Relaxed surfaces of RhGa3O6 (R3)

Miller indices refer to the conventional cell with roughly a = 5.0 Å, c = 13.5 Å. A slab's termination, or an adsorbate's site, needn't be the most stable one. Unless it was free, the lattice is the bulk crystal's, which may come from another functional.

A (0001) slab (9 Ga, 18 O and 3 Rh atoms), relaxed in r2SCAN+rVV10 with the first 10 atoms held:
30
Lattice="5.0295 0 0 -2.5148 4.3557 0 0 0 27.1741" pbc="T T F"
Ga 0 2.904 11.662
O 3.471 0.017 12.484
O 0.794 1.342 12.484
O 3.28 2.997 12.484
Ga 2.515 1.452 13.357
Rh 0 0 13.793
O 1.794 0.136 14.765
O 4.015 1.486 14.765
O 1.736 2.734 14.765
Ga 0 2.904 15.512
Ga 0 0 7.951
O 3.249 0.029 7.964
O 0.915 1.527 7.964
O 3.38 2.799 7.964
Ga 0 2.904 8.906
Rh 2.515 1.452 9.2
O -0.728 1.554 10.241
O 1.533 2.948 10.241
O -0.805 4.21 10.241
Ga 0 0 11.113
Ga 2.515 1.452 16.184
O 0.77 1.494 16.967
O -1.606 2.942 16.967
O 0.836 4.276 16.967
Ga 0 0 18.077
Rh 0 2.904 18.212
O -0.739 1.376 19.268
O 1.693 3.028 19.268
O -0.954 4.308 19.268
Ga 2.515 1.452 19.379
